Relaxed surfaces of Ti13S24 (P-1)

Miller indices refer to the conventional cell with roughly a = 9.0 Å, b = 9.0 Å, c = 10.3 Å, alpha = 67.6°, beta = 67.6°, gamma = 82.5°. A slab's termination, or an adsorbate's site, needn't be the most stable one. Unless it was free, the lattice is the bulk crystal's, which may come from another functional.

A (110) slab (96 S and 52 Ti atoms), relaxed in r2SCAN:
148
Lattice="11.871 0 0 -0.0112 20.5435 0 0 0 26.3866" pbc="T T F"
Ti 0.007 0.001 7.796
S 6.96 1.74 8.845
S 1.021 1.77 8.762
S 6.907 5.159 8.831
S 0.968 8.559 8.839
S 9.892 10.283 8.84
S 0.987 11.975 8.84
S 6.931 11.978 8.844
S 9.886 13.665 8.833
S 1.019 18.769 8.766
S 9.817 20.54 8.769
S 3.971 3.437 8.892
S 9.875 3.452 8.866
S 0.946 5.148 8.859
S 3.939 6.842 8.86
S 9.863 6.869 8.868
S 6.916 8.565 8.859
S 3.958 10.253 8.882
S 3.959 13.712 8.885
S 0.957 15.407 8.856
S 6.906 15.393 8.853
S 3.96 17.124 8.86
S 9.861 17.091 8.886
S 6.926 18.812 8.855
S 3.984 20.537 8.888
Ti 6.047 0.027 10.223
Ti 5.962 3.445 10.227
Ti 2.861 5.159 10.243
Ti 8.868 5.163 10.229
Ti 2.895 8.543 10.232
Ti 8.909 8.65 10.235
Ti 5.972 10.309 10.241
Ti 5.953 13.639 10.247
Ti 8.877 15.285 10.214
Ti 2.884 15.421 10.243
Ti 3.115 1.697 10.331
Ti 8.884 1.825 10.34
Ti 5.908 6.868 10.256
Ti 11.819 6.904 10.275
Ti 0.015 10.286 10.283
Ti 2.985 11.975 10.261
Ti 8.93 11.974 10.288
Ti 0.024 13.639 10.262
Ti 11.759 17.006 10.347
Ti 5.914 17.088 10.264
Ti 3.026 18.824 10.302
Ti 8.859 18.757 10.311
Ti 0.003 20.534 10.317
Ti 11.789 3.533 10.351
S 1.959 3.415 11.629
S 1.955 17.126 11.643
S 2.005 0.004 11.656
S 7.939 0.001 11.657
S 4.996 1.711 11.685
S 10.88 1.724 11.668
S 7.903 3.451 11.698
S 4.941 5.139 11.727
S 10.845 5.163 11.702
S 1.953 6.856 11.671
S 7.9 6.853 11.731
S 4.924 8.567 11.728
S 10.861 8.577 11.68
S 1.969 10.269 11.666
S 7.909 10.277 11.683
S 4.952 11.98 11.67
S 10.882 11.981 11.689
S 1.965 13.69 11.664
S 7.91 13.681 11.683
S 4.927 15.396 11.734
S 10.846 15.364 11.692
S 7.906 17.095 11.746
S 4.954 18.832 11.741
S 10.865 18.815 11.665
Ti 5.921 6.872 13.177
Ti 5.922 17.086 13.209
S 6.888 5.126 14.646
S 3.936 6.863 14.641
S 0.974 1.69 14.719
S 6.858 1.703 14.702
S 3.915 3.413 14.729
S 9.849 3.41 14.73
S 0.977 5.143 14.722
S 9.888 6.832 14.743
S 0.996 8.594 14.694
S 6.915 8.562 14.652
S 3.932 10.276 14.704
S 9.877 10.268 14.723
S 0.96 11.977 14.697
S 6.89 11.978 14.717
S 3.934 13.68 14.703
S 9.873 13.689 14.72
S 0.981 15.381 14.706
S 6.919 15.39 14.658
S 3.942 17.105 14.656
S 9.889 17.102 14.715
S 0.998 18.795 14.684
S 6.902 18.818 14.659
S 3.94 20.507 14.689
S 9.895 -0.001 14.758
Ti 2.97 1.589 16.047
Ti 0.084 6.951 16.04
Ti 0.054 20.425 16.036
Ti 8.738 1.717 16.056
Ti 11.839 3.424 16.07
Ti 8.817 5.133 16.084
Ti 2.983 5.201 16.076
Ti 5.929 6.87 16.122
Ti 8.959 8.537 16.144
Ti 5.89 10.319 16.14
Ti 11.818 10.319 16.125
Ti 2.913 11.984 16.099
Ti 8.858 11.983 16.125
Ti 5.871 13.649 16.146
Ti 11.828 13.671 16.104
Ti 0.024 17.054 16.111
Ti 5.934 17.09 16.13
Ti 8.982 18.798 16.143
Ti 5.807 3.388 16.163
Ti 2.966 8.673 16.172
Ti 2.934 15.307 16.151
Ti 8.947 15.414 16.155
Ti 2.975 18.795 16.158
Ti 5.881 20.512 16.16
S 4.894 1.675 17.542
S 7.858 3.421 17.499
S 4.917 5.146 17.532
S 7.883 6.834 17.526
S 1.981 6.866 17.5
S 4.937 8.564 17.534
S 10.886 8.551 17.53
S 7.883 10.246 17.502
S 4.912 11.98 17.543
S 10.855 11.982 17.547
S 1.951 13.675 17.546
S 7.884 13.704 17.504
S 4.927 15.392 17.527
S 10.875 15.399 17.547
S 1.979 17.089 17.519
S 7.904 17.116 17.527
S 10.896 18.81 17.528
S 1.968 20.506 17.521
S 7.871 20.521 17.495
S 10.833 1.644 17.625
S 2.026 3.417 17.618
S 10.824 5.189 17.62
S 1.957 10.293 17.554
S 4.936 18.799 17.556
Ti 11.847 3.413 18.591

A (100) slab (48 S and 26 Ti atoms), relaxed in r2SCAN with the first 31 atoms held:
74
Lattice="9.0111 0 0 3.9047 9.5006 0 0 0 29.8939" pbc="T T F"
Ti 5.69 3.224 11.817
Ti 10.195 3.224 11.817
Ti 6.998 6.44 11.779
Ti 4.382 0.008 11.856
S 6.583 1.004 12.136
S 9.212 7.328 12.142
S 7.943 4.152 12.168
S 2.133 4.693 13.547
S 0.828 1.522 13.551
S 3.486 7.828 13.565
Ti 3.083 2.443 13.923
Ti 4.468 5.61 13.861
Ti 5.719 8.743 13.891
S 4 0.22 14.221
S 5.301 3.38 14.206
S 6.626 6.552 14.198
S 7.278 0.709 15.708
S 8.577 3.906 15.703
S 9.879 7.063 15.673
Ti 12.127 7.967 15.894
Ti 10.787 4.836 15.979
Ti 9.447 1.705 16.063
S 5.285 8.962 16.249
S 2.684 2.609 16.284
S 3.986 5.765 16.254
S 8.563 9.452 17.736
S 5.937 3.119 17.759
S 7.262 6.291 17.752
Ti 9.48 7.229 18.035
Ti 6.844 0.929 18.066
Ti 8.096 4.061 18.096
S 7.451 0.669 7.395
S 8.762 3.812 7.364
S 10.031 6.976 7.395
S 3.998 5.773 7.472
S 5.322 8.924 7.549
S 2.755 2.575 7.563
Ti 1.987 4.729 7.844
Ti 0.691 1.579 7.855
Ti 12.245 7.943 7.877
S 6.076 3.076 9.408
S 7.367 6.226 9.394
S 8.638 9.413 9.416
Ti 6.881 0.843 9.744
Ti 8.241 4.025 9.706
Ti 9.526 7.239 9.712
S 9.248 1.722 10.139
S 10.582 4.958 10.131
S 11.803 8.113 10.119
S 3.436 2.3 11.46
S 4.8 5.444 11.493
S 6.075 8.619 11.486
S 9.074 1.85 18.403
S 10.419 4.986 18.412
S 11.724 8.151 18.403
S 3.339 2.341 19.681
S 4.616 5.518 19.697
S 5.966 8.683 19.684
Ti 4.318 0.138 20.091
Ti 5.616 3.219 20.147
Ti 6.92 6.43 20.106
Ti 11.368 6.461 20.181
S 6.5 1.052 20.482
S 7.764 4.231 20.49
S 9.099 7.381 20.505
Ti 2.874 2.495 21.897
S 2.031 4.787 21.908
S 3.298 7.866 21.906
Ti 5.521 8.899 21.887
Ti 4.283 5.66 21.976
S 0.797 1.539 22.268
S 3.776 0.324 22.453
S 5.014 3.449 22.546
S 6.355 6.716 22.534

A (001) slab (48 S and 26 Ti atoms), relaxed in r2SCAN:
74
Lattice="9.0035 0 0 1.1851 8.9328 0 0 0 33.8583" pbc="T T F"
S 2.335 7.386 7.403
S 6.352 0.309 8.464
Ti 9.697 8.539 8.491
S 5.177 5.918 8.744
S 0.329 1.649 8.974
Ti 3.276 6.957 9.5
Ti 7.066 2.092 9.845
S 4.846 2.852 10.335
S 7.952 4.28 10.254
S 4.153 8.908 10.313
S 1.03 7.423 10.439
Ti 5.771 5.11 10.799
Ti 0.798 0.622 11.218
S 3.543 5.765 11.688
S 1.651 2.79 11.797
S 6.716 7.154 11.753
S 7.52 1.249 11.894
Ti 3.944 3.432 12.439
Ti 4.576 7.89 12.546
Ti 8.403 3.466 12.602
S 4.284 1.107 13.247
S 6.148 4.117 13.208
S 9.31 5.545 13.26
S 2.326 8.558 13.3
Ti 2.036 1.767 14.027
Ti 7.108 6.293 14.005
S 8.811 2.46 14.707
S 2.991 3.913 14.709
S 4.895 6.924 14.683
S 8.033 8.355 14.753
Ti 4.638 0.101 15.515
Ti 0.657 4.621 15.479
S 2.407 0.773 16.186
S 5.566 2.218 16.2
S 7.483 5.261 16.162
S 1.613 6.678 16.248
Ti 3.353 2.861 16.922
Ti 8.393 7.397 16.936
S 1.13 3.581 17.61
S 8.154 0.552 17.673
S 4.263 4.997 17.697
S 6.18 8.04 17.659
Ti 5.923 1.224 18.343
Ti 2.086 5.637 18.38
S 3.713 1.903 19.105
S 8.755 6.346 19.149
S 6.852 3.335 19.175
S 2.935 7.798 19.152
Ti 9.71 8.492 19.831
Ti 4.639 3.965 19.853
S 6.277 0.219 20.611
S 0.417 1.701 20.558
S 2.437 4.713 20.599
S 5.598 6.141 20.65
Ti 7.17 2.369 21.312
Ti 3.343 6.792 21.257
Ti 7.802 6.827 21.42
S 3.041 0.076 21.964
S 5.03 3.104 22.105
S 1.092 7.469 22.061
S 8.204 4.493 22.17
Ti 0.76 0.703 22.64
Ti 5.975 5.148 23.059
S 1.713 2.835 23.419
S 7.593 1.35 23.546
S 6.9 7.406 23.524
S 3.795 5.979 23.604
Ti 4.68 8.167 24.013
Ti 8.47 3.302 24.358
S 2.414 8.61 24.885
S 6.57 4.341 25.115
S 4.209 1.016 25.394
Ti 2.049 1.719 25.367
S 0.408 2.873 26.455

A (110) slab (48 S and 26 Ti atoms), relaxed in r2SCAN with the first 37 atoms held:
74
Lattice="10.2717 0 0 0.0065 11.871 0 0 0 24.9293" pbc="T T F"
S 0.002 1.976 10.215
S 3.416 1.952 10.196
S 6.867 1.958 10.183
S 8.57 4.973 10.224
S 0.005 7.932 10.212
S 6.854 7.916 10.236
S 1.716 10.873 10.224
S 5.154 10.853 10.232
S 8.57 10.885 10.234
S 1.713 4.943 10.279
S 5.141 4.939 10.277
S 3.434 7.911 10.279
Ti 3.432 5.928 11.736
S 1.71 1.003 13.24
S 5.148 0.983 13.248
S 8.565 0.971 13.238
S 0.01 3.939 13.236
S 3.43 3.945 13.193
S 1.723 6.917 13.195
S 5.151 6.913 13.193
S 8.565 6.883 13.248
S 6.859 3.924 13.26
S 3.448 9.904 13.276
S 6.862 9.88 13.257
S 10.269 9.898 13.289
Ti 0.029 0.026 14.631
Ti 3.402 0.071 14.629
Ti 8.617 2.938 14.621
Ti 8.553 8.797 14.631
Ti 6.865 11.844 14.638
Ti 1.673 2.974 14.694
Ti 5.145 2.956 14.658
Ti 6.887 5.842 14.686
Ti 3.431 5.94 14.677
Ti 10.26 5.887 14.685
Ti 5.148 8.892 14.658
Ti 1.742 8.986 14.684
S 1.718 0.965 7.397
S 5.134 0.96 7.396
S 8.566 0.985 7.398
S 0.023 3.974 7.432
S 3.43 3.951 7.413
S 6.834 3.972 7.438
S 1.722 6.923 7.41
S 5.14 6.919 7.414
S 8.564 6.941 7.404
S 3.435 9.864 7.428
S 6.864 9.882 7.397
S 10.268 9.893 7.398
Ti 6.869 0.005 8.816
Ti 10.257 0.023 8.826
Ti 1.732 2.877 8.765
Ti 5.117 2.87 8.768
Ti 8.567 2.992 8.8
Ti 3.428 5.934 8.804
Ti 6.891 5.971 8.8
Ti 10.245 5.975 8.795
Ti 1.65 8.922 8.777
Ti 5.213 8.907 8.791
Ti 8.565 8.933 8.839
Ti 3.437 11.79 8.843
S 0.027 7.884 16.035
S 6.85 7.882 16.05
S 0.004 1.97 16.088
S 3.43 1.988 16.064
S 1.722 4.941 16.086
S 5.144 4.932 16.078
S 8.581 4.91 16.084
S 3.433 7.906 16.07
S 1.729 10.902 16.078
S 6.862 2.036 16.198
S 5.08 10.838 16.195
S 8.636 10.826 16.193
Ti 6.866 11.851 17.166

A (010) slab (48 S and 26 Ti atoms), relaxed in r2SCAN with the first 37 atoms held:
74
Lattice="9.0035 0 0 -3.9154 9.4962 0 0 0 32.7079" pbc="T T F"
S 3.96 1.611 12.836
S 2.65 4.803 12.85
S 1.376 7.971 12.846
Ti -0.814 7.07 13.241
Ti 1.759 0.745 13.284
Ti 0.445 3.851 13.317
S 7.249 2.975 13.647
S 5.913 6.134 13.585
S 4.633 9.305 13.62
S 0.075 5.587 14.94
S -1.213 8.752 14.939
S 1.378 2.406 14.96
Ti 8.154 1.447 15.309
Ti 6.866 4.671 15.322
Ti 5.578 7.896 15.335
S 5.941 0.59 15.705
S 4.653 3.756 15.704
S 3.35 6.937 15.684
S 0.095 0.038 17.024
S -2.521 6.367 16.997
S -1.185 3.209 17.059
Ti 4.283 5.491 17.327
Ti 5.542 2.272 17.403
Ti 2.969 8.598 17.36
S 3.352 1.372 17.798
S 2.078 4.539 17.794
S 0.768 7.732 17.808
S 6.512 0.824 19.144
S 5.208 3.995 19.143
S 3.891 7.145 19.082
Ti 1.738 6.244 19.441
Ti 2.957 3.063 19.489
Ti 7.458 3.063 19.489
Ti 0.26 9.378 19.536
S 0.705 2.131 19.835
S -0.599 5.302 19.834
S -1.894 8.477 19.895
S 4.95 3.809 7.343
S 3.621 7.13 7.346
S 6.437 0.81 7.43
Ti 4.312 5.474 8.739
S -2.376 6.432 8.805
Ti 5.432 2.209 8.95
Ti 2.817 8.605 8.939
S 3.365 1.387 9.433
S 0.776 7.713 9.424
S 2.155 4.589 9.456
S 6.542 0.844 10.674
S 5.29 4.011 10.686
S 3.976 7.216 10.685
Ti 6.226 6.252 10.916
Ti 2.951 3.113 11.197
Ti 1.753 6.236 11.162
Ti 0.487 9.44 11.175
S -0.497 5.353 11.516
S -1.799 8.502 11.518
S 0.824 2.187 11.551
S 3.828 1.572 21.232
S 2.61 4.766 21.193
S 1.284 7.918 21.197
Ti 0.439 3.9 21.507
Ti -0.84 7.015 21.522
Ti 1.688 0.656 21.599
S 7.059 3.018 21.916
S 5.91 6.001 21.925
S 4.392 9.2 22.517
S 1.333 2.431 23.311
S 0.055 5.557 23.332
S -1.273 8.686 23.32
Ti 8.175 1.806 23.495
Ti 5.757 7.581 23.502
Ti 6.97 4.724 23.718
S 7.271 2.914 25.22
S 5.96 6.186 25.251

A (011) slab (48 S and 26 Ti atoms), relaxed in r2SCAN with the first 33 atoms held:
74
Lattice="9.0035 0 0 -2.7303 10.4347 0 0 0 29.8696" pbc="T T F"
S 6.565 5.185 11.749
S -1.738 8.732 11.751
Ti 6.906 2.843 12.119
S 7.413 0.472 12.394
S 3.99 7.326 12.381
Ti 4.361 4.985 12.791
S 1.394 9.438 12.996
S 4.752 2.588 13.055
Ti 1.778 7.08 13.342
S 1.534 1.137 13.63
S 2.161 4.721 13.689
Ti -0.805 9.175 13.894
S 7.876 3.252 14.29
S -0.435 6.833 14.303
Ti 8.383 0.881 14.565
S 5.293 5.428 14.934
S 5.993 8.975 14.936
Ti 5.675 3.089 15.252
S 6.047 0.628 15.554
S 2.731 7.587 15.556
Ti 3.066 5.129 15.91
S 3.461 2.794 16.202
S 0.12 9.724 16.182
Ti 0.454 7.298 16.51
S 0.204 1.373 16.801
S 0.853 4.93 16.832
Ti -2.132 9.44 17.134
Ti 2.37 9.44 17.134
S 6.617 3.515 17.437
S -1.736 7.071 17.468
Ti 7.017 1.147 17.758
S 4.01 5.651 18.067
S 4.62 9.155 18.087
S 3.755 0.213 6.923
S 1.521 2.839 7.922
S 2.048 6.421 7.863
Ti 1.421 8.681 7.971
Ti 1.992 0.567 8.497
S -1.065 4.913 8.496
S -0.659 8.526 8.753
S 5.253 6.917 8.997
Ti -0.582 2.65 9.12
S 8.736 0.271 9.171
Ti 1.217 4.752 9.402
Ti 5.85 4.782 9.657
S 6.126 2.396 9.794
S 2.662 9.21 9.805
Ti 3.233 6.819 10.059
S 3.481 4.434 10.424
S 2.882 0.949 10.543
Ti 0.46 8.948 10.917
S 0.871 6.548 11.12
S 0.29 3.149 11.18
Ti 0.605 0.635 11.506
Ti 4.405 3.332 18.34
S 4.656 0.841 18.695
S 1.431 7.833 18.698
Ti 1.828 5.409 18.915
S 2.141 3.006 19.324
S -1.346 9.914 19.445
Ti -1.039 7.625 19.949
S 7.819 1.584 20.005
S -0.372 5.213 19.971
Ti 5.352 9.623 20.242
S 5.281 3.655 20.607
Ti 5.519 1.232 20.822
S 5.892 7.423 20.78
S 2.889 5.865 21.096
Ti 3.015 3.382 21.421
S 3.533 9.635 21.637
Ti 0.783 5.677 21.872
S 0.003 7.786 22.071
S 3.652 1.316 22.181
S 1.206 3.701 22.916

A (02-3) slab (120 S and 65 Ti atoms), relaxed in r2SCAN:
185
Lattice="9.0035 0 0 -2.3827 38.0186 0 0 0 23.7306" pbc="T T F"
S 3.61 5.903 6.855
S 0.719 7.172 7.249
S 8.71 3.734 7.347
S 2.488 10.182 7.338
S 0.008 25.978 7.327
S 7.51 0.581 7.392
S 3.796 13.317 7.426
S 5.098 16.419 7.434
S 6.351 19.566 7.442
S -1.332 22.71 7.351
S 1.248 29.135 7.399
S 2.56 32.279 7.38
S 3.853 35.468 7.425
S 5.489 8.825 7.495
S 4.208 27.875 7.536
S 6.832 34.238 7.542
S 2.765 2.566 7.569
S 6.797 12.031 7.639
S 0.365 18.412 7.628
S 5.558 31.057 7.649
S -0.838 37.394 7.629
Ti 1.85 4.604 7.707
Ti 3.25 7.995 7.735
S -0.89 15.205 7.688
Ti 0.686 1.474 7.864
Ti 4.698 11.196 7.9
Ti 0.732 23.77 7.9
Ti 3.496 30.072 7.912
Ti 4.761 33.221 7.915
Ti 6.088 36.375 7.898
Ti 6.046 14.249 7.967
Ti 7.317 17.368 7.964
Ti -0.512 20.51 7.989
S 1.728 21.564 7.985
S 2.991 24.64 7.991
Ti 2.139 26.964 7.953
Ti 7.716 7.986 8.063
S 4.94 22.02 9.389
S 6.265 25.198 9.403
S -1.465 28.395 9.383
S -0.156 31.557 9.397
S 1.139 34.704 9.434
S 6.152 3.007 9.471
S 7.344 6.188 9.46
S -0.261 9.463 9.491
S 1.124 12.54 9.521
S 2.385 15.681 9.48
S 3.673 18.823 9.475
S 2.485 37.88 9.46
Ti 2.68 22.965 9.687
Ti -0.587 26.214 9.741
Ti 0.77 29.35 9.727
Ti 2.055 32.489 9.732
Ti 7.037 0.806 9.788
Ti 8.32 3.994 9.777
Ti 0.601 7.141 9.817
Ti 2.029 10.364 9.798
Ti 3.304 13.517 9.809
Ti 4.581 16.618 9.778
Ti 5.833 19.738 9.817
Ti 7.105 22.99 9.787
Ti 3.28 35.634 9.755
S 1.607 4.913 9.972
S 2.918 8.012 9.979
S 4.287 11.219 10.137
S 0.373 1.735 10.152
S 5.579 14.397 10.201
S 6.848 17.553 10.202
S -0.932 20.74 10.196
S 0.412 23.911 10.176
S 1.705 27.105 10.168
S 3.027 30.249 10.152
S 4.312 33.406 10.151
S 5.662 36.513 10.183
S 1.114 18.053 11.547
S 2.338 21.252 11.499
S 3.615 24.424 11.492
S -0.145 37.104 11.507
S 3.628 2.231 11.589
S 4.897 5.409 11.598
S 6.205 8.567 11.609
S 7.511 11.72 11.628
S -0.177 14.879 11.591
S 4.961 27.603 11.582
S 6.283 30.752 11.555
S -1.421 33.905 11.586
Ti -1.769 28.532 11.728
Ti -0.466 31.66 11.742
Ti 4.582 22.186 11.832
Ti 5.911 25.382 11.796
Ti 0 0 11.865
Ti 4.502 0 11.865
Ti 5.821 3.229 11.872
Ti 0.709 12.637 11.935
Ti 2.039 15.833 11.898
Ti 3.31 19.009 11.865
Ti 0.8 34.79 11.859
Ti 7.086 6.358 11.988
Ti 8.39 9.486 12.002
S 8.042 4.113 12.144
S 1.66 10.416 12.148
S 6.798 23.14 12.139
S -0.89 26.298 12.102
S 0.416 29.452 12.122
S 1.724 32.61 12.133
S 2.992 35.788 12.142
S 6.766 0.915 12.223
S 0.337 7.266 12.175
S 3.005 13.594 12.239
S 4.282 16.766 12.232
S 5.507 19.965 12.184
S 0.959 1.506 13.548
S 7.552 17.279 13.535
S -0.228 20.465 13.529
S 1.042 23.622 13.53
S 2.309 4.613 13.579
S 3.594 7.77 13.578
S 4.916 10.914 13.563
S 6.209 14.108 13.554
S 2.334 26.8 13.594
S 6.248 36.284 13.578
S 3.703 30.007 13.752
S 5.014 33.105 13.758
Ti -0.484 15.029 13.944
Ti 0.788 18.28 13.913
Ti 3.316 24.501 13.922
Ti 4.591 27.655 13.933
Ti 6.02 30.878 13.913
Ti -0.416 37.212 13.942
Ti 3.341 2.384 13.976
Ti 4.566 5.53 13.999
Ti 5.851 8.669 14.004
Ti 7.208 11.805 13.99
Ti 3.941 15.054 14.044
Ti 2.039 21.401 13.953
Ti -1.699 34.025 13.953
S 5.497 25.478 14.21
S 6.882 28.555 14.24
S 4.136 0.139 14.271
S 5.482 3.314 14.297
S 6.776 6.461 14.333
S 8.086 9.623 14.348
S 0.356 12.821 14.328
S 1.68 15.999 14.342
S 2.948 19.195 14.255
S 4.236 22.338 14.251
S -0.724 31.831 14.271
S 0.469 35.011 14.259
S 3.63 13.379 15.739
S 4.893 16.454 15.746
Ti 7.133 17.508 15.742
Ti -1.095 30.032 15.668
Ti 0.533 1.644 15.833
Ti 1.86 4.797 15.816
Ti 3.125 7.947 15.819
Ti 4.482 11.055 15.778
Ti 5.889 14.248 15.831
Ti -0.696 20.65 15.767
Ti 0.575 23.77 15.764
Ti 1.922 26.823 15.831
Ti 5.935 36.545 15.866
S 7.511 22.814 16.042
Ti 3.371 30.024 15.995
Ti 4.771 33.415 16.024
S 7.459 0.624 16.102
S 1.063 6.961 16.081
S 6.256 19.607 16.103
S -0.176 25.988 16.091
S -0.211 3.781 16.188
S 2.412 10.143 16.195
S 1.132 29.193 16.236
S 3.856 35.452 16.162
S 2.767 2.551 16.306
S 5.373 8.884 16.332
S 0.27 18.452 16.289
S 1.522 21.6 16.297
S 2.824 24.701 16.305
S -0.89 37.438 16.338
S 4.061 5.74 16.351
S 6.613 12.041 16.403
S 7.953 15.309 16.38
S 4.133 27.836 16.392
S -2.089 34.284 16.384
S 5.902 30.846 16.482
S 3.01 32.116 16.876

A (1-10) slab (48 S and 26 Ti atoms), relaxed in r2SCAN with the first 25 atoms held:
74
Lattice="10.2717 0 0 3.4143 11.6866 0 0 0 25.6258" pbc="T T F"
Ti 8.536 8.795 11.236
Ti 5.087 2.889 11.348
Ti 8.559 2.926 11.33
Ti 1.759 2.962 11.312
Ti 5.13 8.769 11.33
Ti 11.997 8.743 11.424
S 3.424 4.348 12.311
S 10.273 4.325 12.296
S 6.844 4.391 12.317
S 10.251 10.138 12.334
S 3.43 10.152 12.34
S 6.845 10.17 12.316
S 1.722 1.51 13.286
S 5.138 1.509 13.317
S 8.556 1.519 13.305
S 5.127 7.307 13.311
S 8.555 7.309 13.307
S 11.985 7.362 13.341
Ti 10.302 2.9 14.216
Ti 3.403 2.902 14.26
Ti 6.846 2.91 14.313
Ti 6.846 5.851 14.298
Ti 6.847 8.792 14.282
Ti 10.289 8.8 14.335
Ti 3.391 8.802 14.38
S 8.558 7.664 7.109
S 11.969 7.653 7.145
S 5.131 7.773 7.08
S 5.142 1.711 7.151
S 1.648 1.395 7.33
S 8.622 1.396 7.337
Ti 3.405 8.481 8.443
Ti 6.868 8.549 8.391
Ti 10.247 8.536 8.404
Ti 10.275 0.112 8.462
Ti 3.474 2.574 8.5
Ti 6.799 2.579 8.522
Ti 10.263 2.757 8.532
S 1.787 4.189 9.183
S 8.484 4.189 9.201
S 5.13 4.146 9.282
S 5.112 10.148 9.272
S 8.551 10.106 9.262
S 12.011 10.139 9.253
S 6.832 7.29 10.308
S 10.275 7.3 10.325
S 3.426 1.364 10.424
S 6.839 1.383 10.439
S 10.275 1.386 10.435
S 3.42 7.26 10.372
S 1.712 4.415 15.237
S 5.094 4.462 15.28
S 8.601 4.462 15.266
S 5.139 10.242 15.324
S 8.546 10.247 15.311
S 11.973 10.291 15.295
S 3.437 1.618 16.272
S 6.849 1.61 16.342
S 10.258 1.624 16.262
S 6.849 7.294 16.263
S 3.395 7.411 16.333
S 10.288 7.414 16.326
Ti 1.706 3.125 17.138
Ti 5.153 3.161 17.225
Ti 8.55 3.164 17.209
Ti 5.059 8.919 17.213
Ti 8.629 8.919 17.19
Ti 11.97 8.993 17.196
S 3.417 3.904 18.525
S 10.276 3.938 18.506
S 6.852 4.101 18.459
S 3.418 9.866 18.48
S 10.258 9.9 18.453
S 6.845 9.437 18.576

A (1-13) slab (96 S and 52 Ti atoms), relaxed in r2SCAN with the first 74 atoms held:
148
Lattice="13.55 0 0 -1.5614 19.8796 0 0 0 24.2244" pbc="T T F"
S 12.399 2.035 10.026
S 5.591 2.068 10.044
S -0.24 5.35 10.025
S 6.456 5.384 10.04
S 0.554 8.7 10.046
S 7.377 8.683 10.024
S 1.479 12.016 10.005
S 8.252 11.999 10.015
S 2.328 15.32 10.018
S 9.11 15.338 10
S 3.234 18.595 9.995
S 9.971 18.634 10.021
Ti 2.722 9.987 10.235
Ti 10.294 13.306 10.217
Ti 11.207 16.555 10.216
Ti -1.479 19.806 10.216
Ti 0.905 3.204 10.289
Ti 7.735 3.263 10.257
Ti 1.813 6.596 10.262
Ti 8.588 6.596 10.262
Ti 9.442 9.928 10.266
Ti 3.544 13.265 10.307
Ti 4.408 16.517 10.307
Ti 5.321 19.766 10.306
S 2.148 1.175 10.519
S 8.925 1.193 10.508
S 3.072 4.492 10.477
S 9.8 4.509 10.5
S 3.867 7.841 10.499
S 10.72 7.808 10.483
S 11.586 11.123 10.48
S 4.777 11.156 10.498
S 5.644 14.437 10.502
S 12.381 14.476 10.528
S 6.506 17.734 10.523
S -0.262 17.751 10.506
Ti 5.198 3.939 11.584
S 8.249 6.703 12.65
S 2.33 10.024 12.645
S 10.004 13.282 12.64
S 6.53 0.037 12.67
S 13.226 0.07 12.685
S 0.597 3.369 12.669
S 7.324 3.386 12.691
S 1.472 6.685 12.66
S 9.098 10.006 12.663
S 3.191 13.321 12.666
S 4.058 16.601 12.671
S 10.799 16.634 12.689
Ti 1.808 1.282 12.907
Ti 8.583 1.282 12.907
Ti 2.662 4.615 12.911
Ti 9.492 4.674 12.88
Ti 3.514 7.992 12.862
Ti 4.427 11.241 12.861
Ti 5.291 14.493 12.861
Ti -0.607 17.829 12.903
Ti 6.113 17.77 12.934
Ti 10.314 7.952 12.952
Ti 11.178 11.203 12.952
Ti 12.091 14.452 12.951
S 3.94 2.494 13.129
S 10.637 2.528 13.144
S 4.806 5.81 13.125
S 11.547 5.843 13.143
S 12.414 9.123 13.147
S 1.459 19.075 13.145
S 8.281 19.058 13.122
S 5.601 9.162 13.173
S -0.274 12.42 13.168
S 6.508 12.438 13.151
S 7.356 15.741 13.164
S 0.583 15.759 13.154
Ti 10.407 18.505 14.229
S 4.362 0.615 6.738
S 11.916 3.987 6.819
S 6.977 10.556 6.819
S 8.572 17.241 6.843
S 0.933 13.904 6.859
S 10.907 0.699 6.996
S 5.873 7.278 6.983
S 7.607 13.955 7.008
S 1.765 17.241 6.965
S 4.95 3.982 7.053
S -0.256 10.629 7.328
S 12.444 7.389 7.365
Ti 5.92 1.989 7.719
Ti 12.677 1.979 7.732
Ti 6.739 5.245 7.732
Ti 7.637 8.515 7.73
Ti 8.538 12.007 7.717
Ti 2.645 15.252 7.738
Ti 9.391 15.278 7.712
Ti 3.552 18.501 7.715
Ti 10.246 18.585 7.732
S 8.043 3.186 7.825
Ti 0.047 5.234 7.778
S 2.101 6.493 7.763
Ti 0.932 8.59 7.776
S 9.853 9.792 7.805
S 2.979 9.869 7.774
Ti 1.84 12.014 7.77
S 10.667 13.165 7.832
S -1.159 19.759 7.833
S 1.288 3.167 7.901
S 8.899 6.474 7.86
S 3.925 13.148 7.879
S 4.79 16.423 7.865
S 11.545 16.467 7.873
S 5.672 19.767 7.942
Ti 11.991 9.282 8.828
Ti 3.143 13.344 14.958
S 1.507 1.391 15.34
S 2.346 4.685 15.337
S 9.127 4.699 15.287
S 3.209 7.96 15.325
S 10.005 7.99 15.347
S 10.824 11.266 15.344
S 8.314 1.377 15.409
Ti 3.642 2.612 15.429
Ti 10.373 2.633 15.385
Ti 4.476 5.834 15.42
Ti 11.278 5.881 15.432
Ti 5.307 9.064 15.449
Ti 12.144 9.139 15.429
S 4.005 11.303 15.419
Ti -0.659 12.381 15.423
S 11.789 14.581 15.392
S 4.927 14.666 15.44
Ti 0.254 15.905 15.41
Ti 7.14 15.898 15.408
S 5.875 17.9 15.426
S -1.028 17.959 15.367
Ti 7.943 19.184 15.385
Ti 1.221 19.252 15.429
Ti 6.266 12.511 15.463
S 11.531 0.465 15.811
S 9.129 17.103 15.822
S 4.576 0.579 16.116
S 6.3 7.154 16.107
S 5.406 3.885 16.208
S -0.494 7.173 16.18
S 0.336 10.502 16.241
S 1.27 13.814 16.241
S 12.08 3.878 16.31
S 6.948 10.527 16.317
S 7.905 13.863 16.288
S 1.914 17.192 16.334
